Relaxed structures: Pm-3m PrCd(100) on I4/mcm KN3(001)

5 cells of PrCd(100) on 2 of KN3(001), with [02-1] along [1-10]; the film is strained by −0.5% and −0.5% in the plane and +0.9% along its normal. The learned potential PET-MAD placed the film on the substrate, for up to three pairs of terminations. DFT then relaxed up to 6 Å on each side of the interface, with the rest of the substrate held and the rest of the film rigid, and the same atoms of each slab alone.

The interface (15 Cd, 24 K, 72 N and 15 Pr atoms), relaxed in r2SCAN+rVV10:
126
Lattice="6.0584 6.0584 0 -6.0584 6.0584 0 0 0 46.08" pbc="T T F"
N 0.84 2.202 6.891
N 0.008 3.033 6.882
N -0.828 3.86 6.877
N 0.84 8.26 6.891
N 0.008 9.091 6.882
N -0.828 9.919 6.877
K -0.003 0.003 8.303
K -3.022 3.035 8.306
K -0.003 6.061 8.303
K -3.022 9.093 8.306
N -0.829 2.196 10.018
N -0.001 3.029 10.014
N 0.827 3.861 10.014
N -0.829 8.254 10.018
N -0.001 9.087 10.014
N 0.827 9.92 10.014
N -2.197 5.228 10.097
N 3.862 5.228 10.097
N -3.026 6.061 10.107
N 3.033 6.061 10.107
N -3.857 6.891 10.103
N 2.201 6.891 10.103
K 0 0.005 11.819
K -3.031 3.033 11.821
K 3.028 3.033 11.821
K 0 6.063 11.819
N 0.836 2.193 13.563
N 0 3.029 13.563
N -0.836 3.865 13.563
N -3.865 5.223 13.563
N 2.193 5.223 13.563
N -3.029 6.058 13.563
N 3.029 6.058 13.563
N -2.193 6.894 13.563
N 3.865 6.894 13.563
N 0.836 8.252 13.563
N 0 9.088 13.563
N -0.836 9.923 13.563
K 0 0 15.29
K -3.029 3.029 15.29
K 3.029 3.029 15.29
K 0 6.058 15.29
N -0.836 2.193 17.017
N 0 3.029 17.017
N 0.836 3.865 17.017
N -2.193 5.223 17.017
N 3.865 5.223 17.017
N -3.029 6.058 17.017
N 3.029 6.058 17.017
N -3.865 6.894 17.017
N 2.193 6.894 17.017
N -0.836 8.252 17.017
N 0 9.088 17.017
N 0.836 9.923 17.017
K 0 0 18.743
K -3.029 3.029 18.743
K 3.029 3.029 18.743
K 0 6.058 18.743
N 0.836 2.193 20.47
N 0 3.029 20.47
N -0.836 3.865 20.47
N -3.865 5.223 20.47
N 2.193 5.223 20.47
N -3.029 6.058 20.47
N 3.029 6.058 20.47
N -2.193 6.894 20.47
N 3.865 6.894 20.47
N 0.836 8.252 20.47
N 0 9.088 20.47
N -0.836 9.923 20.47
K -3.005 3.024 22.171
K 6.05 6.058 22.183
K -3.027 9.07 22.179
K 0.009 6.069 22.25
N 0.844 9.884 23.832
N 0 3.02 23.928
N 0.807 3.874 23.884
N -2.188 5.218 23.88
N 3.86 5.173 23.885
N -3.048 6.015 23.881
N 3.071 6.046 23.897
N -3.913 6.813 23.892
N 2.284 6.922 23.907
N 0 9.069 23.916
N -0.808 2.164 23.982
N -0.844 8.253 24.008
K 2.816 2.862 25.568
K -2.956 3.134 25.605
K -0.078 11.885 25.699
K 0.466 6.513 25.963
N 0.88 9.164 27.391
N 2.787 4.551 27.538
N 2.842 5.877 27.835
N 1.641 10.21 27.838
N 4.028 6.323 28.332
N -5.087 5.243 28.35
Pr -1.148 9.85 28.667
Pr -2.79 5.563 29.046
Pr 2.304 7.972 29.036
Pr 1.124 4.502 29.199
Pr -0.11 0.995 29.345
Cd -0.357 7.135 30.844
Cd -3.453 8.268 30.961
Cd -1.488 3.403 31.145
Cd 3.581 5.692 31.29
Cd 1.073 10.563 31.312
Pr 1.039 4.597 32.916
Pr -0.055 1.011 33.022
Pr -2.549 5.809 33.014
Pr 2.266 8.122 32.991
Pr -1.321 9.398 33.054
Cd -1.334 3.361 34.905
Cd 3.513 5.784 34.905
Cd -0.122 6.996 34.905
Cd -3.757 8.207 34.905
Cd 1.09 10.631 34.905
Pr -0.125 0.928 36.918
Pr 1.087 4.563 36.918
Pr -2.548 5.774 36.918
Pr 2.298 8.198 36.918
Pr -1.337 9.409 36.918
Cd -1.334 3.351 38.814
Cd 3.513 5.774 38.814
Cd -0.122 6.986 38.814
Cd -3.757 8.198 38.814
Cd 1.089 10.621 38.814

The strained slab of Pm-3m PrCd(100) alone (15 Cd and 15 Pr atoms), relaxed in r2SCAN+rVV10:
30
Lattice="6.0584 6.0584 0 -6.0584 6.0584 0 0 0 23.04" pbc="T T F"
Pr 0.2 0.857 6.926
Pr 1.404 4.492 6.921
Pr -2.228 5.705 6.923
Pr 2.623 8.125 6.918
Pr -1.015 9.34 6.918
Cd -1.018 3.28 8.681
Cd 3.83 5.702 8.677
Cd 0.199 6.92 8.679
Cd -3.434 8.132 8.681
Cd 1.409 10.544 8.679
Pr 0.198 0.856 10.602
Pr 1.406 4.492 10.605
Pr -2.227 5.705 10.604
Pr 2.621 8.125 10.607
Pr -1.015 9.34 10.607
Cd -1.015 3.282 12.517
Cd 3.832 5.705 12.517
Cd 0.197 6.917 12.517
Cd -3.438 8.128 12.517
Cd 1.408 10.552 12.517
Pr 0.194 0.849 14.53
Pr 1.405 4.484 14.53
Pr -2.23 5.695 14.53
Pr 2.617 8.119 14.53
Pr -1.018 9.331 14.53
Cd -1.015 3.272 16.426
Cd 3.831 5.695 16.426
Cd 0.196 6.907 16.426
Cd -3.439 8.119 16.426
Cd 1.408 10.542 16.426

The interface (15 Cd, 24 K, 72 N and 15 Pr atoms), relaxed in r2SCAN+rVV10:
126
Lattice="6.0584 6.0584 0 -6.0584 6.0584 0 0 0 46.08" pbc="T T F"
N 0.84 2.202 6.734
N 0.008 3.033 6.726
N -0.828 3.86 6.72
N 0.84 8.26 6.734
N 0.008 9.091 6.726
N -0.828 9.919 6.72
K -0.003 0.003 8.147
K -3.022 3.035 8.15
K -0.003 6.061 8.147
K -3.022 9.093 8.15
N -0.829 2.196 9.861
N -0.001 3.029 9.858
N 0.827 3.861 9.857
N -2.197 5.228 9.94
N 3.862 5.228 9.94
N -3.857 6.891 9.947
N 2.201 6.891 9.947
N -0.829 8.254 9.861
N -0.001 9.087 9.858
N 0.827 9.92 9.857
N -3.026 6.061 9.951
N 3.033 6.061 9.951
K 0 0.005 11.663
K -3.031 3.033 11.664
K 3.028 3.033 11.664
K 0 6.063 11.663
N 0.836 2.193 13.406
N 0 3.029 13.406
N -0.836 3.865 13.406
N -3.865 5.223 13.406
N 2.193 5.223 13.406
N -3.029 6.058 13.406
N 3.029 6.058 13.406
N -2.193 6.894 13.406
N 3.865 6.894 13.406
N 0.836 8.252 13.406
N 0 9.088 13.406
N -0.836 9.923 13.406
K 0 0 15.133
K -3.029 3.029 15.133
K 3.029 3.029 15.133
K 0 6.058 15.133
N -0.836 2.193 16.86
N 0 3.029 16.86
N 0.836 3.865 16.86
N -2.193 5.223 16.86
N 3.865 5.223 16.86
N -3.029 6.058 16.86
N 3.029 6.058 16.86
N -3.865 6.894 16.86
N 2.193 6.894 16.86
N -0.836 8.252 16.86
N 0 9.088 16.86
N 0.836 9.923 16.86
K 0 0 18.587
K -3.029 3.029 18.587
K 3.029 3.029 18.587
K 0 6.058 18.587
N 0.836 2.193 20.314
N 0 3.029 20.314
N -0.836 3.865 20.314
N -3.865 5.223 20.314
N 2.193 5.223 20.314
N -3.029 6.058 20.314
N 3.029 6.058 20.314
N -2.193 6.894 20.314
N 3.865 6.894 20.314
N 0.836 8.252 20.314
N 0 9.088 20.314
N -0.836 9.923 20.314
K 0 0.014 22.049
K -3.034 3.035 22.018
K 0.003 6.065 22.066
K -3.028 9.087 22.11
N 0.785 9.942 23.724
N -0.848 2.225 23.758
N 0.001 3.039 23.808
N 3.847 5.223 23.81
N -2.199 5.273 23.753
N -3.041 6.092 23.818
N 3.026 6.065 23.801
N 2.204 6.908 23.797
N -0.027 9.095 23.812
N 0.85 3.852 23.862
N -3.883 6.91 23.885
N -0.838 8.248 23.905
K -3.098 3.178 25.412
K 0.14 6.016 25.595
K 5.899 6.126 25.566
K -2.965 8.912 25.826
N -4.096 5.253 26.907
N 2.48 5.284 26.928
N -3.095 5.856 26.933
N 3.125 6.269 26.917
N -2.083 6.465 27.015
N 3.766 7.253 26.993
Cd 2.008 4.748 29.345
Cd -1.157 6.147 29.306
Cd 3.503 8.45 29.291
Cd -0.267 9.56 29.348
Cd 0.908 1.432 29.428
Pr -3.841 4.844 31.157
Pr -0.303 3.686 31.295
Pr 4.633 6.007 31.26
Pr 1.06 7.314 31.301
Pr -2.647 8.506 31.263
Cd 0.991 1.206 33.221
Cd -0.192 9.728 33.245
Cd 2.208 4.85 33.299
Cd -1.465 6.097 33.292
Cd 3.41 8.514 33.297
Pr -0.224 3.658 35.135
Pr -3.859 4.87 35.135
Pr 4.623 6.081 35.135
Pr 0.988 7.293 35.135
Pr -2.647 8.505 35.135
Cd 0.989 1.232 37.21
Cd 2.201 4.867 37.21
Cd -1.434 6.078 37.21
Cd 3.412 8.502 37.21
Cd -0.223 9.713 37.21
Pr -0.223 3.65 39.032
Pr -3.859 4.861 39.032
Pr 4.623 6.073 39.032
Pr 0.988 7.285 39.032
Pr -2.647 8.496 39.032

The strained slab of Pm-3m PrCd(100) alone (15 Cd and 15 Pr atoms), relaxed in r2SCAN+rVV10:
30
Lattice="6.0584 6.0584 0 -6.0584 6.0584 0 0 0 23.04" pbc="T T F"
Cd 0.989 1.265 6.747
Cd 2.201 4.9 6.747
Cd -1.434 6.112 6.747
Cd 3.413 8.535 6.747
Cd -0.222 9.747 6.747
Pr -0.222 3.689 8.621
Pr -3.858 4.9 8.621
Pr 4.624 6.112 8.621
Pr 0.989 7.324 8.621
Pr -2.646 8.535 8.621
Cd 0.989 1.266 10.634
Cd 2.201 4.901 10.634
Cd -1.434 6.113 10.634
Cd 3.413 8.536 10.634
Cd -0.223 9.748 10.634
Pr -0.223 3.69 12.525
Pr -3.858 4.902 12.525
Pr 4.624 6.113 12.525
Pr 0.989 7.325 12.525
Pr -2.646 8.537 12.525
Cd 0.99 1.263 14.601
Cd 2.201 4.898 14.601
Cd -1.434 6.11 14.601
Cd 3.413 8.533 14.601
Cd -0.222 9.745 14.601
Pr -0.223 3.681 16.423
Pr -3.858 4.893 16.423
Pr 4.624 6.105 16.423
Pr 0.989 7.316 16.423
Pr -2.646 8.528 16.423
